Relaxed surfaces of HfPb2S4 (Pbam)

Miller indices refer to the conventional cell with roughly a = 7.3 Å, b = 12.2 Å, c = 3.8 Å. A slab's termination, or an adsorbate's site, needn't be the most stable one. Unless it was free, the lattice is the bulk crystal's, which may come from another functional.

A (010) slab (2 Hf, 4 Pb and 8 S atoms), relaxed in r2SCAN+rVV10:
14
Lattice="3.8459 0 0 0 7.3745 0 0 0 25.802" pbc="T T F"
S 0 0.811 7.376
Pb 1.923 2.617 7.849
S 1.923 5.758 9.277
Hf 0 7.365 9.764
S 1.923 1.68 10.378
Pb 1.923 4.65 11.905
S 0 6.623 12.212
S 0 2.936 13.59
Pb 1.923 0.962 13.897
S 1.923 5.368 15.424
Hf 0 3.678 16.038
S 1.923 2.071 16.525
Pb 1.923 6.304 17.952
S 0 4.499 18.426

A (100) slab (4 Hf, 8 Pb and 16 S atoms), relaxed in r2SCAN+rVV10:
28
Lattice="3.8459 0 0 0 12.0769 0 0 0 31.8189" pbc="T T F"
Pb 1.923 7.925 7.554
S 1.923 5.503 8.537
S 0 8.504 9.307
Hf 0 5.97 10.236
S 0 3.605 10.857
Pb 1.923 10.23 11.322
S 1.923 6.61 11.821
S 1.923 0.668 12.514
Pb 1.923 3.841 12.754
S 0 9.732 13.141
Hf 0 0.05 14.138
S 0 2.41 14.955
Pb 1.923 8.017 14.969
S 1.923 11.454 15.725
S 1.923 5.415 16.094
Pb 1.923 1.978 16.85
S 0 8.448 16.864
Hf 0 6.089 17.681
S 0 3.693 18.678
Pb 1.923 9.879 19.065
S 1.923 6.706 19.305
S 1.923 0.572 19.997
Pb 1.923 4.191 20.497
S 0 9.644 20.962
Hf 0 12.009 21.583
S 0 2.466 22.512
S 1.923 11.542 23.282
Pb 1.923 1.886 24.265

A (110) slab (4 Hf, 8 Pb and 16 S atoms), relaxed in r2SCAN+rVV10 with the first 10 atoms held:
28
Lattice="3.8459 0 0 0 14.1504 0 0 0 28.3751" pbc="T T F"
S 1.923 12.267 12.122
Pb 1.923 7.118 12.414
S 1.923 4.189 12.735
S 0 9.337 13.021
Pb 1.923 0.886 13.794
Pb 1.923 10.644 14.581
S 0 2.193 15.354
S 1.923 7.341 15.64
Pb 1.923 4.411 15.961
S 1.923 13.412 16.253
Pb 1.923 10.844 7.836
S 0 12.357 8.905
S 1.923 3.561 9.347
Pb 1.923 0.898 9.725
S 1.923 9.507 10.084
S 0 6.429 10.553
Hf 0 4.06 11.007
Hf 0 10.922 11.11
S 0 1.398 11.536
S 0 10.131 16.839
Hf 0 0.607 17.265
Hf 0 7.47 17.368
S 0 5.1 17.823
S 1.923 2.023 18.291
Pb 1.923 10.631 18.65
S 1.923 7.969 19.028
S 0 13.323 19.47
Pb 1.923 0.685 20.539

A (201) slab (10 Hf, 20 Pb and 40 S atoms), relaxed in r2SCAN+rVV10:
70
Lattice="10.6559 0 0 0 12.0769 0 0 0 27.1407" pbc="T T F"
Pb 4.839 1.876 7.57
S 7.471 2.23 7.585
S 2.143 3.808 7.585
Pb 10.167 4.163 7.57
S 10.441 0.543 8.528
S 5.113 5.496 8.528
S 0.208 6.645 8.524
S 5.536 11.47 8.524
S 3.199 8.324 8.738
S 8.527 9.791 8.738
Hf 8.03 0.143 8.823
Hf 2.702 5.896 8.823
Pb 5.925 8.135 8.91
Pb 0.597 9.98 8.91
Pb 1.659 2.117 10.002
Pb 6.987 3.922 10.002
S 4.58 2.316 10.247
S 9.908 3.722 10.247
Hf 10.357 6.115 10.964
Hf 5.029 12 10.964
S 7.907 6.692 11.067
S 2.579 11.423 11.067
S 7.599 0.54 11.159
S 2.271 5.499 11.159
S 0.364 8.524 11.449
S 5.692 9.591 11.449
Pb 3.152 8.309 11.626
Pb 8.48 9.807 11.626
Pb 9.626 2.194 12.836
Pb 4.298 3.844 12.836
S 1.766 2.362 12.901
S 7.094 3.677 12.901
S 4.84 0.54 13.438
S 10.168 5.498 13.438
Hf 2.327 0 13.57
Hf 7.655 6.038 13.57
S 5.143 6.579 13.703
S 10.471 11.536 13.703
S 8.216 8.4 14.24
S 2.888 9.715 14.24
Pb 0.356 8.233 14.304
Pb 5.684 9.883 14.304
Pb 6.831 2.27 15.515
Pb 1.503 3.768 15.515
S 9.619 2.486 15.692
S 4.291 3.553 15.692
S 2.383 6.578 15.982
S 7.711 11.537 15.982
S 2.076 0.654 16.073
S 7.404 5.384 16.073
Hf 10.282 0.077 16.177
Hf 4.954 5.961 16.177
S 5.402 8.355 16.894
S 0.074 9.76 16.894
Pb 8.324 8.155 17.138
Pb 2.996 9.96 17.138
Pb 4.058 2.097 18.23
Pb 9.386 3.941 18.23
Hf 1.953 6.181 18.318
Hf 7.281 11.934 18.318
S 6.783 2.285 18.403
S 1.455 3.753 18.403
S 9.775 0.607 18.617
S 4.447 5.431 18.617
S 10.197 6.581 18.613
S 4.869 11.534 18.613
Pb 5.144 7.914 19.571
S 2.512 8.269 19.556
S 7.84 9.846 19.556
Pb 10.472 10.201 19.571

A (110) slab (8 Hf, 16 Pb and 32 S atoms), relaxed in r2SCAN+rVV10:
56
Lattice="7.6919 0 0 0 14.1504 0 0 0 28.3751" pbc="T T F"
Pb 1.923 10.574 7.58
S 3.888 12.004 8.648
S 7.65 12.004 8.648
Pb 5.769 5.903 8.737
S 5.769 3.186 9.312
S 1.923 3.049 9.391
S 1.923 9.111 9.812
Pb 1.923 14.042 9.864
Pb 5.769 14.026 9.898
S 5.769 9.012 9.978
S 0.067 5.98 10.51
S 3.779 5.98 10.51
Hf 3.865 10.593 10.691
Hf 7.673 10.593 10.691
Hf 0.045 3.504 10.966
Hf 3.801 3.504 10.966
S 3.861 1.01 11.574
S 7.676 1.01 11.574
S 5.769 11.986 11.748
S 1.923 11.982 11.752
Pb 5.769 7.138 12.207
Pb 1.923 7.087 12.499
S 5.769 3.825 12.717
S 1.923 3.815 12.763
S 0.063 9.19 12.867
S 3.783 9.19 12.867
Pb 5.769 1.258 13.745
Pb 1.923 1.069 13.835
Pb 1.923 10.461 14.54
Pb 5.769 10.272 14.63
S 0.063 2.34 15.508
S 3.783 2.34 15.508
S 1.923 7.715 15.612
S 5.769 7.704 15.658
Pb 1.923 4.443 15.877
Pb 5.769 4.391 16.168
S 1.923 13.698 16.623
S 5.769 13.694 16.628
S 3.861 10.519 16.802
S 7.676 10.519 16.802
Hf 0.045 8.026 17.409
Hf 3.801 8.026 17.409
Hf 3.865 0.937 17.684
Hf 7.673 0.937 17.684
S 0.067 5.55 17.865
S 3.779 5.55 17.865
S 5.769 2.517 18.397
Pb 1.923 11.638 18.512
Pb 5.769 11.654 18.477
S 1.923 2.419 18.563
S 1.923 8.48 18.984
S 5.769 8.344 19.063
Pb 5.769 5.626 19.638
S 3.888 13.676 19.727
S 7.65 13.676 19.727
Pb 1.923 0.955 20.795
